Relaxed structures from a DFT study of N2 adsorbed on Si0.5Ge0.5(100)-(2×1), with one Cl on each dimer atom

They can include metastable forms and reference structures, such as a clean host or a free molecule. Learned potentials proposed many of the starting structures, and made any amorphous part.

A slab (Cl8Ge28H16N2Si28), relaxed in r2SCAN+rVV10 with the first 32 atoms held:
82
Lattice="11.0667 0 0 0 11.0667 0 0 0 28" pbc="T T F"
H 3.596 0.844 5.008
H 9.13 0.837 5.006
H 4.705 1.918 5.013
H 10.255 1.961 5.027
H 0.814 3.579 5.035
H 6.37 3.603 5.013
H 1.926 4.693 5.019
H 7.489 4.716 5.039
H 9.122 6.337 5.039
H 3.593 6.367 5
H 4.722 7.495 5.027
H 10.248 7.492 5.04
H 0.82 9.111 5.042
H 6.348 9.117 5.04
H 1.931 10.231 5.012
H 7.464 10.232 5.009
Ge 2.767 0 5.954
Ge 8.3 0 5.954
Si 0 2.767 5.954
Ge 5.533 2.767 5.954
Ge 2.767 5.533 5.954
Si 8.3 5.533 5.954
Si 0 8.3 5.954
Si 5.533 8.3 5.954
Si 1.383 1.383 7.337
Ge 6.917 1.383 7.337
Si 4.15 4.15 7.337
Ge 9.683 4.15 7.337
Si 1.383 6.917 7.337
Si 6.917 6.917 7.337
Ge 4.15 9.683 7.337
Ge 9.683 9.683 7.337
Si 2.725 2.804 8.667
Si 0.047 5.514 8.697
Ge 5.537 5.533 8.717
Ge 2.753 8.281 8.736
Si 8.258 8.301 8.682
Si 5.546 11.047 8.71
Ge 0.001 0.043 8.757
Ge 8.331 2.743 8.78
Ge 4.114 1.382 9.986
Ge 9.66 6.897 9.987
Si 1.366 4.125 10.12
Si 6.937 4.164 10.061
Si 1.4 9.702 10.06
Si 9.714 1.4 10.216
Ge 4.163 6.922 10.209
Ge 6.904 9.664 10.156
Ge 5.537 2.773 11.366
Si 8.28 5.541 11.374
Ge 11.053 8.322 11.365
Si 2.769 11.056 11.376
Si 0.034 2.766 11.565
Ge 2.728 5.491 11.589
Si 5.537 8.306 11.629
Ge 8.337 11.06 11.613
Si 1.433 1.296 12.825
Si 6.969 6.846 12.847
Si 4.103 9.767 12.847
Ge 6.832 1.414 12.925
Ge 4.219 4.098 12.931
Ge 9.653 4.228 12.861
Ge 1.293 6.963 12.917
Si 9.772 9.627 12.896
Si 5.014 0.445 14.128
Ge 3.27 2.183 14.111
Ge 7.761 3.323 14.13
Si 6.038 5.093 14.121
Si 10.548 6.034 14.148
Ge 8.812 7.779 14.09
Ge 2.246 8.878 14.091
Si 0.48 10.608 14.08
Cl 11.053 0.069 15.996
Cl 5.556 5.619 16.039
Cl 5.497 11.001 16.049
Cl 2.72 2.691 16.141
Cl 11.014 5.537 16.074
Cl 8.26 8.316 16.111
Cl 2.753 8.386 16.137
Cl 8.271 2.843 16.174
N 2.391 5.269 18.585
N 3.307 5.862 18.64

A slab (Cl8Ge28H16N2Si28), relaxed in r2SCAN+rVV10 with the first 32 atoms held:
82
Lattice="11.0667 0 0 0 11.0667 0 0 0 28" pbc="T T F"
H 3.596 0.844 5.008
H 9.13 0.837 5.006
H 4.705 1.918 5.013
H 10.255 1.961 5.027
H 0.814 3.579 5.035
H 6.37 3.603 5.013
H 1.926 4.693 5.019
H 7.489 4.716 5.039
H 9.122 6.337 5.039
H 3.593 6.367 5
H 4.722 7.495 5.027
H 10.248 7.492 5.04
H 0.82 9.111 5.042
H 6.348 9.117 5.04
H 1.931 10.231 5.012
H 7.464 10.232 5.009
Ge 2.767 0 5.954
Ge 8.3 0 5.954
Si 0 2.767 5.954
Ge 5.533 2.767 5.954
Ge 2.767 5.533 5.954
Si 8.3 5.533 5.954
Si 0 8.3 5.954
Si 5.533 8.3 5.954
Si 1.383 1.383 7.337
Ge 6.917 1.383 7.337
Si 4.15 4.15 7.337
Ge 9.683 4.15 7.337
Si 1.383 6.917 7.337
Si 6.917 6.917 7.337
Ge 4.15 9.683 7.337
Ge 9.683 9.683 7.337
Si 2.725 2.805 8.668
Si 0.046 5.514 8.697
Ge 5.537 5.533 8.717
Ge 2.753 8.281 8.735
Si 8.258 8.301 8.682
Si 5.546 11.048 8.709
Ge 0.001 0.043 8.757
Ge 8.331 2.743 8.78
Ge 4.114 1.382 9.986
Ge 9.66 6.897 9.987
Si 1.365 4.126 10.12
Si 6.937 4.164 10.061
Si 1.4 9.702 10.059
Si 9.715 1.4 10.215
Ge 4.163 6.922 10.208
Ge 6.904 9.665 10.156
Ge 5.537 2.774 11.366
Si 8.28 5.541 11.375
Ge 11.053 8.321 11.365
Si 2.769 11.056 11.375
Si 0.034 2.766 11.565
Ge 2.728 5.492 11.589
Si 5.537 8.307 11.629
Ge 8.338 11.06 11.612
Si 1.433 1.296 12.824
Si 6.969 6.847 12.847
Si 4.103 9.767 12.846
Ge 6.833 1.415 12.924
Ge 4.218 4.098 12.931
Ge 9.653 4.228 12.862
Ge 1.295 6.964 12.918
Si 9.772 9.628 12.895
Si 5.015 0.445 14.125
Ge 3.27 2.182 14.109
Ge 7.759 3.325 14.129
Si 6.036 5.095 14.121
Si 10.549 6.035 14.147
Ge 8.813 7.779 14.089
Ge 2.248 8.879 14.093
Si 0.48 10.608 14.079
Cl 11.05 0.07 15.994
Cl 5.552 5.619 16.039
Cl 5.498 11.007 16.047
Cl 2.724 2.685 16.141
Cl 11.013 5.536 16.075
Cl 8.257 8.316 16.11
Cl 2.757 8.394 16.138
Cl 8.264 2.845 16.177
N 5.684 2.302 18.742
N 5.219 3.291 18.741

A slab (Cl8Ge28H16N2Si28), relaxed in r2SCAN+rVV10 with the first 32 atoms held:
82
Lattice="11.0667 0 0 0 11.0667 0 0 0 28" pbc="T T F"
H 3.596 0.844 5.008
H 9.13 0.837 5.006
H 4.705 1.918 5.013
H 10.255 1.961 5.027
H 0.814 3.579 5.035
H 6.37 3.603 5.013
H 1.926 4.693 5.019
H 7.489 4.716 5.039
H 9.122 6.337 5.039
H 3.593 6.367 5
H 4.722 7.495 5.027
H 10.248 7.492 5.04
H 0.82 9.111 5.042
H 6.348 9.117 5.04
H 1.931 10.231 5.012
H 7.464 10.232 5.009
Ge 2.767 0 5.954
Ge 8.3 0 5.954
Si 0 2.767 5.954
Ge 5.533 2.767 5.954
Ge 2.767 5.533 5.954
Si 8.3 5.533 5.954
Si 0 8.3 5.954
Si 5.533 8.3 5.954
Si 1.383 1.383 7.337
Ge 6.917 1.383 7.337
Si 4.15 4.15 7.337
Ge 9.683 4.15 7.337
Si 1.383 6.917 7.337
Si 6.917 6.917 7.337
Ge 4.15 9.683 7.337
Ge 9.683 9.683 7.337
Si 2.725 2.805 8.667
Si 0.047 5.514 8.697
Ge 5.537 5.533 8.716
Ge 2.753 8.281 8.735
Si 8.259 8.301 8.681
Si 5.546 11.048 8.709
Ge 0.001 0.044 8.756
Ge 8.331 2.744 8.779
Ge 4.115 1.384 9.985
Ge 9.661 6.898 9.986
Si 1.366 4.127 10.119
Si 6.938 4.165 10.06
Si 1.401 9.703 10.057
Si 9.715 1.401 10.214
Ge 4.164 6.923 10.207
Ge 6.905 9.666 10.155
Ge 5.537 2.776 11.365
Si 8.281 5.541 11.373
Ge 11.056 8.322 11.363
Si 2.77 11.058 11.372
Si 0.035 2.767 11.563
Ge 2.73 5.493 11.588
Si 5.538 8.308 11.627
Ge 8.338 11.062 11.61
Si 1.435 1.297 12.821
Si 6.971 6.848 12.844
Si 4.104 9.769 12.842
Ge 6.835 1.418 12.922
Ge 4.22 4.102 12.931
Ge 9.655 4.229 12.86
Ge 1.298 6.966 12.916
Si 9.775 9.63 12.891
Si 5.015 0.449 14.12
Ge 3.27 2.185 14.107
Ge 7.761 3.328 14.129
Si 6.039 5.098 14.122
Si 10.551 6.037 14.143
Ge 8.816 7.781 14.082
Ge 2.251 8.881 14.091
Si 0.483 10.609 14.076
Cl 11.052 0.07 15.991
Cl 5.56 5.639 16.036
Cl 5.5 11.006 16.041
Cl 2.719 2.687 16.136
Cl 11.012 5.541 16.072
Cl 8.266 8.32 16.103
Cl 2.769 8.404 16.134
Cl 8.271 2.847 16.172
N 5.683 8.525 18.681
N 6.43 9.249 19.016
